Relaxed point defects in Al2Te4O11 (P21/c)

Each is one defect in a periodic cell, named by the atoms that it adds and removes. Nearby atoms may have rearranged, and its site needn't be the most stable one. Unless it was free, the lattice is the bulk crystal's, which may come from another functional.

Sb in place of one Al atom (Al7O44SbTe16, charge +2), loosely relaxed in r2SCAN:
68
Lattice="6.8904 -7.5205 0.0078 -6.8904 -7.5205 -0.0078 -5.1826 0 -9.4328" pbc="T T T"
O -2.987 -12.413 -9.278
O -11.872 -7.517 -9.308
O -2.887 -4.793 -9.277
O -4.662 -7.527 -9.069
O -5.717 -12.307 -9.001
O -5.63 -4.845 -9.029
Te -6.335 -6.59 -8.737
Te 0.391 -6.495 -8.7
Al -4.205 -11.339 -8.355
Al -4.168 -3.773 -8.397
O -2.943 -9.9 -8.123
O -2.951 -2.361 -8.019
Te -7.977 -10.215 -7.769
Te -1.076 -10.241 -7.764
O -7.586 -8.419 -7.406
O -0.733 -8.438 -7.409
O -5.451 -2.825 -7.289
O -5.414 -10.349 -7.225
O -5.96 -6.484 -6.933
O 0.938 -6.539 -6.929
O -3.683 -12.173 -6.783
O -3.735 -4.61 -6.747
Te -3.299 -13.97 -6.51
Te -3.355 -6.425 -6.349
O -8.396 -6.163 -6.132
O -1.513 -6.119 -6.123
Al -0.309 -7.509 -5.856
Al -7.121 -7.504 -5.837
Te -4.613 -10.092 -5.567
Te -4.601 -2.736 -5.646
O 1.275 -8.568 -5.208
O -5.569 -8.486 -5.212
O -8.248 -8.628 -4.832
O -1.458 -8.574 -4.844
O 3.127 -6.374 -4.636
O -5.766 -3.774 -4.572
O -5.719 -11.257 -4.486
O -3.812 -6.371 -4.542
O -6.568 -6.465 -4.28
O 0.309 -6.449 -4.312
Te -0.437 -12.261 -3.97
Te -0.441 -4.641 -3.981
Al -5.041 -7.458 -3.656
Sb 1.88 -7.491 -3.621
O -3.811 -8.872 -3.323
O 3.216 -8.894 -3.289
Te -1.971 -8.522 -3.046
Te -1.73 -1.047 -3.013
O -1.531 -10.303 -2.677
O -1.495 -2.873 -2.683
O -6.299 -8.47 -2.564
O 0.669 -8.427 -2.375
O 0.111 -12.225 -2.206
O 0.082 -4.798 -2.22
O -4.592 -6.636 -2.036
O 2.42 -6.51 -2.008
Te -4.202 -4.839 -1.655
Te 2.751 -4.66 -1.638
O -2.329 -12.575 -1.455
O -2.366 -5.143 -1.366
Al -1.09 -11.228 -1.104
Al -1.097 -3.804 -1.075
Te -5.512 -8.647 -0.863
Te 1.539 -8.757 -0.656
O 0.449 -2.763 -0.501
O 0.44 -10.261 -0.433
O -2.304 -10.161 -0.14
O -2.26 -2.686 -0.125

Sb in place of one Al atom (Al7O44SbTe16), loosely relaxed in r2SCAN:
68
Lattice="6.8904 -7.5205 0.0078 -6.8904 -7.5205 -0.0078 -5.1826 0 -9.4328" pbc="T T T"
O -2.865 -12.379 -9.306
O -2.967 -4.855 -9.186
O -11.523 -7.541 -9.072
O -5.568 -12.378 -8.964
O -5.71 -4.81 -9.05
Te -6.737 -6.39 -8.663
Te 0.606 -6.602 -8.634
Al -4.213 -3.784 -8.352
Al -4.099 -11.342 -8.344
O -2.877 -9.95 -8.136
O -2.942 -2.393 -8.063
Te -7.992 -10.284 -7.772
Te -1.045 -10.271 -7.826
O -7.596 -8.495 -7.405
O -0.711 -8.474 -7.442
O -5.305 -10.315 -7.251
O -5.445 -2.873 -7.245
O -5.776 -6.733 -7.098
O 0.967 -6.614 -6.823
O -3.613 -12.15 -6.693
O -3.747 -4.658 -6.742
Te -3.356 -6.488 -6.517
O -8.103 -6.1 -6.511
O -1.526 -6.178 -6.233
Te -3.017 -13.775 -5.957
Al -7.012 -7.548 -5.888
Al -0.375 -7.61 -5.847
Te -4.58 -2.627 -5.6
Te -4.873 -10.345 -5.451
O 1.104 -8.702 -5.145
O -5.653 -8.62 -5.149
O -1.608 -8.759 -4.959
O 0.466 -3.898 -5.031
O -8.325 -8.392 -4.856
O -3.776 -6.582 -4.699
O -6.488 -6.436 -4.399
O -5.414 -3.858 -4.44
O -2.567 -13.154 -4.229
O -0.103 -6.615 -4.212
Te -0.351 -12.203 -4.116
Te -0.812 -4.856 -3.935
Al -5.037 -7.472 -3.674
Sb 1.906 -7.364 -3.642
O -3.873 -8.923 -3.256
O 3.254 -8.896 -3.334
Te -2.01 -8.634 -3.13
Te -1.789 -0.941 -3.007
O -1.604 -10.414 -2.681
O -1.417 -2.754 -2.732
O 0.774 -8.562 -2.461
O -6.282 -8.333 -2.461
O 0.013 -12.323 -2.291
O 0.123 -4.712 -2.328
O -4.496 -6.548 -2.129
O 2.388 -6.669 -1.701
Te -4.191 -4.748 -1.71
O -2.318 -5.042 -1.554
Te 2.779 -4.826 -1.525
O -2.321 -12.697 -1.2
Al -1.083 -11.328 -1.097
Al -1.033 -3.715 -1.15
Te -5.379 -8.678 -0.845
Te 1.114 -8.538 -0.604
O 0.414 -10.3 -0.465
O 0.494 -2.751 -0.498
O -0.537 -7.598 -0.358
O -2.221 -2.638 -0.193
O -2.307 -10.255 -0.135

Sb in place of one Al atom (Al7O44SbTe16, charge +1, atomic moments summing to 0.9 μB), loosely relaxed in r2SCAN:
68
Lattice="6.8904 -7.5205 0.0078 -6.8904 -7.5205 -0.0078 -5.1826 0 -9.4328" pbc="T T T"
O -2.893 -12.359 -9.346
O -11.642 -7.529 -9.168
O -2.87 -4.838 -9.168
O -5.613 -12.335 -8.968
O -5.63 -4.83 -9.044
Te 0.54 -6.547 -8.662
Te -6.739 -6.333 -8.604
Al -4.101 -11.302 -8.371
Al -4.166 -3.791 -8.352
O -2.855 -9.905 -8.186
O -2.941 -2.384 -7.986
Te -7.978 -10.249 -7.751
Te -1.033 -10.231 -7.833
O -0.663 -8.44 -7.45
O -7.608 -8.442 -7.398
O -5.426 -2.854 -7.269
O -5.284 -10.283 -7.242
O -5.815 -6.665 -7.015
O 0.989 -6.559 -6.868
O -3.599 -12.165 -6.813
O -3.75 -4.661 -6.728
Te -3.346 -6.485 -6.476
Te -3.169 -13.935 -6.419
O -8.205 -6.101 -6.282
O -1.513 -6.171 -6.213
Al -0.312 -7.566 -5.862
Al -7.036 -7.543 -5.837
Te -4.593 -2.68 -5.621
Te -4.873 -10.34 -5.443
O -5.596 -8.599 -5.152
O 1.258 -8.608 -5.205
O 0.41 -3.806 -5.032
O -1.488 -8.726 -4.942
O -8.269 -8.507 -4.837
O -3.759 -6.543 -4.657
O -3.476 -13.714 -4.561
O -5.683 -3.795 -4.518
O -6.475 -6.468 -4.309
O 0.066 -6.543 -4.279
Te -0.366 -12.272 -3.959
Te -0.775 -4.844 -3.924
Al -4.988 -7.509 -3.658
Sb 1.932 -7.422 -3.568
O -3.794 -8.935 -3.276
O 3.272 -8.906 -3.323
Te -1.939 -8.598 -3.126
Te -1.745 -1.008 -3.007
O -1.507 -10.371 -2.67
O -1.435 -2.819 -2.703
O -6.241 -8.417 -2.491
O 0.774 -8.576 -2.358
O 0.164 -4.72 -2.316
O 0.158 -12.266 -2.182
O -4.475 -6.599 -2.097
O 2.458 -6.614 -1.735
Te -4.141 -4.789 -1.726
O -2.28 -5.097 -1.467
Te 2.8 -4.756 -1.528
O -2.269 -12.646 -1.379
Al -1.062 -11.274 -1.07
Al -0.997 -3.749 -1.12
Te -5.387 -8.667 -0.839
Te 1.048 -8.484 -0.501
O 0.545 -2.774 -0.495
O 0.391 -10.246 -0.393
O -0.646 -7.595 -0.307
O -2.164 -2.644 -0.178
O -2.354 -10.266 -0.136
